Relaxed structures from a DFT study of Co on Ge's site at the 90° Shockley partial in Ge (Fd-3m)

They can include metastable forms and reference structures, such as a clean host or a free molecule. Learned potentials proposed many of the starting structures, and made any amorphous part.

The defect in the dipole's cell (CoGe575, net moment 0.9 μB), relaxed in r2SCAN:
576
Lattice="19.6782 -19.7375 0.0104 21.9969 19.7375 -0.0297 0 0 16.0607" pbc="T T T"
Ge 20.495 -16.855 0.025
Ge 22.78 -16.023 0.019
Ge 15.725 -13.568 0.021
Ge 22.688 -13.563 0.011
Ge 18.045 -12.74 0.018
Ge 24.968 -12.701 0.005
Ge 11.011 -10.303 0.02
Ge 18.019 -10.27 0.011
Ge 24.94 -10.258 -0.001
Ge 20.342 -9.45 0.006
Ge 20.38 -6.984 0.006
Ge 15.734 -6.157 0.002
Ge 22.705 -6.16 -0.002
Ge 29.559 -6.233 -0.005
Ge 8.615 -6.148 0.013
Ge 29.575 -3.799 -0.001
Ge 8.529 -3.67 0.002
Ge 15.841 -3.686 0.001
Ge 22.823 -3.696 -0.001
Ge 36.256 -3.73 0.03
Ge 31.868 -3.017 0.047
Ge 3.823 -2.881 0.028
Ge 18.215 -2.876 -0.002
Ge 18.54 -0.422 0.006
Ge 38.176 -0.428 0.04
Ge 1.116 0.413 0.049
Ge 35.493 2.836 0.039
Ge 7.673 2.916 -0.002
Ge 21.171 2.873 -0.002
Ge 14.365 3.02 0.013
Ge 23.522 3.695 -0.002
Ge 37.806 3.701 0.004
Ge 16.668 3.767 -0.001
Ge 30.679 6.026 0.029
Ge 16.726 6.206 0.002
Ge 23.624 6.159 -0.003
Ge 33.005 6.927 0.003
Ge 19.031 7.012 -0.005
Ge 25.969 6.961 0.003
Ge 25.991 9.434 -0.001
Ge 19.046 9.463 0.001
Ge 28.325 10.248 0.012
Ge 14.454 10.262 0.011
Ge 21.352 10.284 -0.006
Ge 14.416 12.697 0.039
Ge 21.309 12.745 -0.003
Ge 28.293 12.73 -0.001
Ge 16.689 13.555 0.006
Ge 23.617 13.563 -0.006
Ge 23.512 16.025 -0.003
Ge 18.849 16.85 0.008
Ge 3.483 -0.416 0.092
Ge 7.949 0.446 0.077
Ge 35.801 0.36 0.092
Ge 30.698 3.498 0.118
Ge 31.973 -0.574 0.329
Ge 13.932 0.642 0.272
Ge 11.61 0.648 1.304
Ge 11.046 3.001 1.841
Ge 12.199 -6.086 1.946
Ge 12.236 -3.579 1.877
Ge 24.384 0.396 1.926
Ge 8.716 7.064 1.935
Ge 17.031 -16.847 2.033
Ge 19.331 -16.016 2.032
Ge 19.229 -13.555 2.023
Ge 26.122 -13.528 1.998
Ge 14.503 -12.793 2.027
Ge 21.535 -12.731 2.017
Ge 14.504 -10.296 2.014
Ge 21.504 -10.269 2.011
Ge 28.373 -10.25 1.977
Ge 16.841 -9.46 2.021
Ge 30.687 -9.495 1.996
Ge 9.843 -9.444 2.029
Ge 23.809 -9.434 2.008
Ge 30.67 -7.075 1.999
Ge 16.879 -6.979 2.021
Ge 23.847 -6.977 2.005
Ge 9.846 -6.932 2.015
Ge 19.224 -6.166 2.013
Ge 26.161 -6.156 1.993
Ge 5.03 -3.692 2.04
Ge 19.34 -3.697 2.016
Ge 26.277 -3.695 1.99
Ge 21.69 -2.871 2.001
Ge 28.595 -2.875 2.019
Ge 35.109 -2.874 2.031
Ge 7.353 -2.83 2.047
Ge 14.682 -2.816 1.986
Ge 29.285 -0.453 1.999
Ge 34.371 -0.479 1.993
Ge 22.001 -0.416 1.983
Ge 17.502 0.424 2.034
Ge 39.336 0.422 2.007
Ge 4.261 2.885 2.02
Ge 17.73 2.883 2.01
Ge 24.695 2.853 1.986
Ge 34.14 3.533 2.017
Ge 27.1 3.614 1.982
Ge 20.052 3.706 2.005
Ge 6.508 3.765 1.982
Ge 13.277 3.897 1.994
Ge 27.15 6.101 1.992
Ge 34.166 6.051 2.007
Ge 20.154 6.167 2.003
Ge 13.302 6.304 2.005
Ge 29.514 6.891 2.035
Ge 15.61 7.042 2.008
Ge 22.476 6.992 2.001
Ge 29.518 9.404 2.014
Ge 15.607 9.473 2.016
Ge 22.504 9.456 2.003
Ge 17.899 10.294 2.005
Ge 24.827 10.274 2.002
Ge 17.849 12.743 2.007
Ge 24.795 12.744 2.004
Ge 20.142 13.564 2.003
Ge 27.117 13.574 2.006
Ge 20.028 16.018 2.001
Ge 22.314 16.849 2
Ge 21.99 19.313 2.011
Ge 32.943 -6.246 2.064
Ge 32.891 -3.811 2.115
Ge 15.186 -0.383 2.083
Ge 4.662 0.431 2.097
Ge 31.819 2.395 2.107
Ge 7.078 -0.358 2.201
Co 31.619 0.044 2.402
Ge 11.745 -0.357 3.609
Ge 11.131 -2.767 3.911
Ge 25.457 -0.428 3.941
Ge 27.816 0.328 3.857
Ge 35.776 0.382 3.896
Ge 9.89 3.851 3.863
Ge 9.874 6.277 3.92
Ge 20.505 -16.849 4.039
Ge 22.788 -16.012 4.037
Ge 15.729 -13.575 4.029
Ge 22.688 -13.557 4.025
Ge 18.049 -12.745 4.029
Ge 24.978 -12.726 4.016
Ge 11.009 -10.311 4.032
Ge 18.024 -10.277 4.023
Ge 24.942 -10.278 4.012
Ge 20.345 -9.455 4.018
Ge 27.236 -9.457 3.992
Ge 13.335 -9.431 4.012
Ge 20.384 -6.991 4.014
Ge 27.245 -7.025 4.002
Ge 13.353 -6.925 3.988
Ge 29.555 -6.285 4.007
Ge 22.705 -6.16 4.008
Ge 8.684 -6.061 4.033
Ge 15.716 -6.13 4.026
Ge 29.583 -3.875 4.008
Ge 22.824 -3.7 4.001
Ge 36.278 -3.721 4.019
Ge 15.795 -3.647 4.032
Ge 8.669 -3.537 4.026
Ge 3.794 -2.889 4.036
Ge 18.191 -2.861 4.023
Ge 25.151 -2.878 3.989
Ge 3.461 -0.423 4.045
Ge 38.175 -0.424 3.974
Ge 1.13 0.422 4.023
Ge 20.892 0.416 4.021
Ge 28.226 2.771 4.021
Ge 14.301 2.909 3.978
Ge 21.184 2.873 4.006
Ge 35.489 2.851 3.989
Ge 7.622 3.015 4.016
Ge 16.613 3.713 4.011
Ge 23.536 3.691 3.989
Ge 37.81 3.695 4.006
Ge 30.675 5.996 4.05
Ge 16.704 6.17 4.012
Ge 23.636 6.161 4
Ge 32.999 6.916 4.014
Ge 19.014 6.989 4.007
Ge 25.984 6.966 3.992
Ge 12.163 7.072 4.009
Ge 19.036 9.445 4.006
Ge 26.01 9.449 4.001
Ge 12.152 9.493 4.013
Ge 14.459 10.268 4.025
Ge 21.342 10.273 4.009
Ge 28.349 10.28 4.01
Ge 14.427 12.7 4.043
Ge 21.3 12.733 4.009
Ge 28.341 12.781 4.006
Ge 16.697 13.562 4.012
Ge 23.606 13.553 4.008
Ge 23.492 16.013 4.005
Ge 18.869 16.857 4.002
Ge 31.782 -2.892 4.125
Ge 18.517 -0.407 4.08
Ge 14.041 0.446 4.062
Ge 30.686 3.45 4.062
Ge 8.047 0.626 4.303
Ge 31.257 -0.453 4.655
Ge 10.359 0.636 5.344
Ge 28.974 -0.618 5.769
Ge 10.926 2.978 5.871
Ge 17.015 -16.857 6.048
Ge 19.319 -16.027 6.048
Ge 19.222 -13.565 6.04
Ge 26.123 -13.51 6.038
Ge 14.549 -12.743 6.035
Ge 21.527 -12.741 6.035
Ge 14.527 -10.263 6.018
Ge 21.493 -10.281 6.029
Ge 28.387 -10.255 5.995
Ge 9.839 -9.45 6.038
Ge 23.797 -9.454 6.018
Ge 30.688 -9.457 6.028
Ge 16.859 -9.445 6.027
Ge 16.894 -6.974 6.022
Ge 23.822 -7.003 6.019
Ge 30.684 -7.033 6.034
Ge 9.844 -6.943 6.037
Ge 19.236 -6.164 6.02
Ge 26.126 -6.194 6.008
Ge 12.192 -6.093 6.011
Ge 26.202 -3.755 6.007
Ge 5.012 -3.714 6.032
Ge 19.354 -3.7 6.017
Ge 12.222 -3.588 5.986
Ge 28.502 -2.994 5.99
Ge 21.704 -2.87 6.008
Ge 35.169 -2.896 6.041
Ge 7.316 -2.825 6.022
Ge 22.025 -0.417 6.01
Ge 34.909 -0.424 6.009
Ge 24.372 0.413 5.966
Ge 39.347 0.415 5.98
Ge 4.267 2.899 6.034
Ge 17.717 2.876 6.021
Ge 24.664 2.869 6.005
Ge 13.238 3.741 5.994
Ge 20.05 3.698 6.01
Ge 27.041 3.664 5.99
Ge 34.309 3.657 6.036
Ge 6.52 3.79 6.045
Ge 27.128 6.136 6.008
Ge 34.227 6.135 6.021
Ge 13.271 6.188 6
Ge 20.152 6.163 6.013
Ge 29.489 6.921 6.021
Ge 8.733 7.048 5.954
Ge 15.577 6.996 6.017
Ge 22.478 6.98 6.008
Ge 15.591 9.441 6.026
Ge 22.503 9.446 6.013
Ge 29.508 9.422 6.018
Ge 17.892 10.263 6.011
Ge 24.827 10.259 6.01
Ge 17.854 12.713 6.004
Ge 24.789 12.73 6.011
Ge 20.142 13.56 6.015
Ge 27.109 13.555 6.011
Ge 20.037 16.02 6.01
Ge 22.326 16.851 6.013
Ge 22.03 19.322 6.005
Ge 32.971 -6.223 6.058
Ge 32.938 -3.789 6.082
Ge 14.637 -2.815 6.065
Ge 6.799 -0.386 6.132
Ge 4.494 0.429 6.076
Ge 17.334 0.43 6.089
Ge 31.994 2.766 6.132
Ge 14.906 -0.346 6.2
Ge 32.619 0.351 6.481
Ge 10.225 -0.392 7.625
Ge 27.927 0.344 7.827
Ge 10.852 -2.805 7.919
Ge 25.518 -0.426 7.946
Ge 9.891 3.838 7.911
Ge 15.733 -13.563 8.049
Ge 22.693 -13.559 8.042
Ge 18.051 -12.736 8.049
Ge 24.973 -12.694 8.036
Ge 11.009 -10.3 8.05
Ge 18.021 -10.267 8.041
Ge 24.947 -10.25 8.03
Ge 13.344 -9.454 8.027
Ge 20.342 -9.448 8.036
Ge 27.249 -9.432 8.002
Ge 13.379 -6.965 8.002
Ge 20.377 -6.984 8.034
Ge 27.271 -6.99 8.014
Ge 15.734 -6.157 8.031
Ge 22.7 -6.16 8.026
Ge 29.577 -6.188 8.034
Ge 8.612 -6.147 8.042
Ge 36.316 -3.788 8.016
Ge 8.526 -3.67 8.032
Ge 15.841 -3.686 8.03
Ge 22.812 -3.696 8.025
Ge 29.612 -3.742 8.035
Ge 18.215 -2.875 8.024
Ge 25.142 -2.874 8.009
Ge 18.544 -0.422 8.03
Ge 38.337 -0.43 8.024
Ge 20.885 0.418 8.002
Ge 36.035 0.381 7.994
Ge 28.213 2.809 7.979
Ge 35.522 2.822 8.049
Ge 7.672 2.915 8.028
Ge 21.17 2.874 8.023
Ge 14.367 3.019 8.042
Ge 23.519 3.695 8.014
Ge 37.824 3.708 8.04
Ge 16.67 3.767 8.026
Ge 30.653 6.08 8.036
Ge 16.728 6.206 8.025
Ge 23.622 6.16 8.021
Ge 9.866 6.261 7.962
Ge 32.999 6.932 8.024
Ge 12.167 7.035 8.002
Ge 19.033 7.012 8.021
Ge 25.966 6.962 8.02
Ge 25.988 9.435 8.024
Ge 12.16 9.457 8.006
Ge 19.047 9.464 8.023
Ge 28.323 10.245 8.029
Ge 14.457 10.265 8.032
Ge 21.355 10.281 8.021
Ge 21.311 12.741 8.022
Ge 28.291 12.728 8.024
Ge 16.718 13.515 8.015
Ge 23.619 13.56 8.022
Ge 23.513 16.023 8.022
Ge 18.89 16.838 8.025
Ge 20.502 -16.854 8.056
Ge 22.785 -16.019 8.05
Ge 3.823 -2.883 8.056
Ge 3.49 -0.417 8.123
Ge 1.127 0.415 8.081
Ge 7.943 0.445 8.11
Ge 30.627 3.579 8.05
Ge 14.427 12.701 8.055
Ge 31.921 -2.975 8.15
Ge 13.936 0.64 8.303
Ge 32.499 -0.647 8.735
Ge 11.612 0.646 9.334
Ge 34.783 -0.631 9.822
Ge 12.238 -3.577 9.907
Ge 11.048 2.998 9.87
Ge 26.122 -13.53 10.029
Ge 21.534 -12.733 10.047
Ge 14.501 -10.298 10.044
Ge 21.501 -10.273 10.041
Ge 28.375 -10.253 10.005
Ge 30.69 -9.5 10.021
Ge 23.804 -9.44 10.038
Ge 30.681 -7.082 10.022
Ge 23.833 -6.986 10.034
Ge 9.845 -6.928 10.045
Ge 19.22 -6.168 10.043
Ge 26.142 -6.169 10.021
Ge 12.2 -6.083 9.975
Ge 19.333 -3.698 10.046
Ge 26.234 -3.714 10.021
Ge 35.22 -3.022 10.048
Ge 21.681 -2.872 10.03
Ge 28.545 -2.914 10.049
Ge 14.685 -2.814 10.016
Ge 21.978 -0.415 10.016
Ge 28.776 -0.448 9.959
Ge 24.347 0.407 9.96
Ge 17.733 2.885 10.04
Ge 24.668 2.861 10.018
Ge 34.17 3.527 10.041
Ge 27.061 3.642 10.012
Ge 20.056 3.707 10.035
Ge 6.507 3.763 10.014
Ge 13.279 3.895 10.023
Ge 27.135 6.124 10.024
Ge 34.157 6.05 10.03
Ge 20.154 6.17 10.034
Ge 13.304 6.301 10.033
Ge 15.613 7.037 10.032
Ge 22.479 6.989 10.032
Ge 8.715 7.062 9.964
Ge 29.509 9.424 10.041
Ge 15.612 9.467 10.038
Ge 22.503 9.455 10.035
Ge 17.906 10.284 10.035
Ge 24.827 10.271 10.034
Ge 17.862 12.729 10.037
Ge 24.792 12.742 10.036
Ge 20.151 13.557 10.034
Ge 27.116 13.568 10.037
Ge 20.044 16.009 10.032
Ge 22.326 16.846 10.032
Ge 17.042 -16.851 10.067
Ge 19.337 -16.016 10.065
Ge 19.231 -13.557 10.054
Ge 14.501 -12.796 10.055
Ge 16.839 -9.463 10.051
Ge 9.84 -9.438 10.058
Ge 16.876 -6.982 10.051
Ge 32.971 -6.294 10.107
Ge 32.958 -3.875 10.142
Ge 5.026 -3.696 10.072
Ge 7.35 -2.832 10.079
Ge 15.194 -0.382 10.113
Ge 4.652 0.428 10.137
Ge 17.513 0.425 10.064
Ge 39.369 0.421 10.052
Ge 31.703 2.767 10.13
Ge 4.259 2.884 10.053
Ge 29.494 6.922 10.058
Ge 22.012 19.31 10.053
Ge 7.071 -0.36 10.236
Ge 31.06 0.363 10.381
Ge 11.748 -0.357 11.639
Ge 11.132 -2.766 11.941
Ge 35.764 0.353 11.917
Ge 9.89 3.848 11.892
Ge 9.873 6.271 11.948
Ge 24.973 -12.734 12.046
Ge 24.934 -10.288 12.041
Ge 20.34 -9.46 12.048
Ge 27.227 -9.472 12.019
Ge 13.335 -9.428 12.043
Ge 20.377 -6.996 12.045
Ge 27.228 -7.045 12.027
Ge 13.354 -6.923 12.018
Ge 29.537 -6.318 12.023
Ge 22.695 -6.165 12.039
Ge 29.558 -3.914 12.03
Ge 22.804 -3.705 12.034
Ge 25.124 -2.883 12.024
Ge 25.361 -0.424 12.008
Ge 38.167 -0.434 11.999
Ge 27.675 0.375 11.967
Ge 35.481 2.827 12.028
Ge 14.302 2.91 12.009
Ge 21.182 2.875 12.043
Ge 7.622 3.012 12.046
Ge 16.616 3.714 12.042
Ge 23.534 3.692 12.036
Ge 37.803 3.685 12.031
Ge 16.704 6.171 12.043
Ge 23.634 6.162 12.038
Ge 32.999 6.924 12.047
Ge 19.014 6.991 12.042
Ge 25.982 6.968 12.038
Ge 12.162 7.064 12.037
Ge 19.034 9.448 12.046
Ge 12.154 9.482 12.039
Ge 26.008 9.451 12.039
Ge 21.342 10.272 12.044
Ge 28.348 10.28 12.05
Ge 21.298 12.733 12.048
Ge 28.34 12.781 12.042
Ge 23.604 13.552 12.044
Ge 23.489 16.013 12.045
Ge 18.891 16.85 12.04
Ge 20.502 -16.854 12.075
Ge 22.784 -16.017 12.069
Ge 15.723 -13.582 12.058
Ge 22.684 -13.563 12.056
Ge 18.043 -12.751 12.058
Ge 11.008 -10.304 12.061
Ge 18.019 -10.282 12.053
Ge 8.683 -6.06 12.065
Ge 15.716 -6.129 12.057
Ge 36.325 -3.771 12.082
Ge 15.796 -3.646 12.064
Ge 8.669 -3.537 12.057
Ge 31.792 -3.028 12.144
Ge 3.791 -2.892 12.073
Ge 18.192 -2.86 12.057
Ge 3.45 -0.427 12.091
Ge 18.522 -0.406 12.118
Ge 1.111 0.415 12.083
Ge 14.045 0.446 12.092
Ge 20.9 0.416 12.069
Ge 28.169 2.811 12.06
Ge 30.644 6.086 12.1
Ge 14.468 10.236 12.056
Ge 14.449 12.655 12.081
Ge 16.716 13.525 12.057
Ge 30.605 3.589 12.158
Ge 8.047 0.623 12.335
Ge 31.201 -0.68 12.617
Ge 10.361 0.636 13.373
Ge 28.939 -0.652 13.774
Ge 10.926 2.978 13.901
Ge 14.527 -10.263 14.048
Ge 28.381 -10.265 14.022
Ge 23.791 -9.462 14.047
Ge 23.813 -7.011 14.047
Ge 26.117 -6.207 14.034
Ge 12.193 -6.092 14.042
Ge 26.18 -3.769 14.034
Ge 12.224 -3.588 14.017
Ge 28.482 -3.034 14.013
Ge 21.702 -2.87 14.049
Ge 34.878 -0.452 14.042
Ge 13.237 3.742 14.025
Ge 20.049 3.699 14.047
Ge 13.27 6.188 14.032
Ge 20.151 6.164 14.048
Ge 8.73 7.039 13.982
Ge 22.478 6.982 14.046
Ge 22.503 9.447 14.048
Ge 24.827 10.26 14.048
Ge 24.789 12.73 14.046
Ge 27.109 13.555 14.047
Ge 16.998 -16.864 14.081
Ge 19.307 -16.035 14.077
Ge 19.214 -13.572 14.071
Ge 26.12 -13.515 14.068
Ge 14.548 -12.742 14.064
Ge 21.52 -12.748 14.065
Ge 21.487 -10.288 14.059
Ge 30.683 -9.474 14.053
Ge 9.84 -9.45 14.072
Ge 16.859 -9.446 14.058
Ge 30.673 -7.055 14.053
Ge 16.894 -6.975 14.053
Ge 9.845 -6.943 14.068
Ge 32.973 -6.284 14.084
Ge 19.236 -6.164 14.053
Ge 32.937 -3.867 14.104
Ge 5.012 -3.714 14.066
Ge 19.353 -3.7 14.052
Ge 35.147 -2.92 14.06
Ge 7.316 -2.826 14.055
Ge 14.638 -2.814 14.097
Ge 22.028 -0.418 14.071
Ge 4.496 0.427 14.111
Ge 17.333 0.431 14.123
Ge 24.379 0.411 14.067
Ge 39.258 0.4 14.054
Ge 31.971 2.824 14.14
Ge 4.266 2.896 14.065
Ge 17.716 2.878 14.055
Ge 24.665 2.868 14.055
Ge 27.042 3.66 14.069
Ge 34.305 3.665 14.068
Ge 6.519 3.786 14.075
Ge 27.129 6.135 14.058
Ge 34.227 6.14 14.052
Ge 29.486 6.931 14.1
Ge 15.578 6.991 14.053
Ge 15.593 9.432 14.068
Ge 29.507 9.428 14.068
Ge 17.889 10.267 14.057
Ge 17.849 12.718 14.068
Ge 20.136 13.565 14.055
Ge 20.029 16.026 14.063
Ge 22.317 16.853 14.058
Ge 21.974 19.318 14.06
Ge 6.8 -0.387 14.166
Ge 14.905 -0.345 14.232
Ge 32.579 0.404 14.247
Ge 10.229 -0.391 15.654
Ge 10.854 -2.805 15.949
Ge 9.891 3.838 15.941
Ge 27.241 -9.448 16.03
Ge 13.38 -6.966 16.033
Ge 27.254 -7.01 16.041
Ge 25.157 -2.872 16.049
Ge 25.622 -0.437 16.009
Ge 28.109 0.283 15.98
Ge 20.878 0.418 16.047
Ge 28.276 2.769 16.019
Ge 9.865 6.262 15.993
Ge 12.165 7.037 16.034
Ge 12.155 9.46 16.039
Ge 13.346 -9.456 16.059
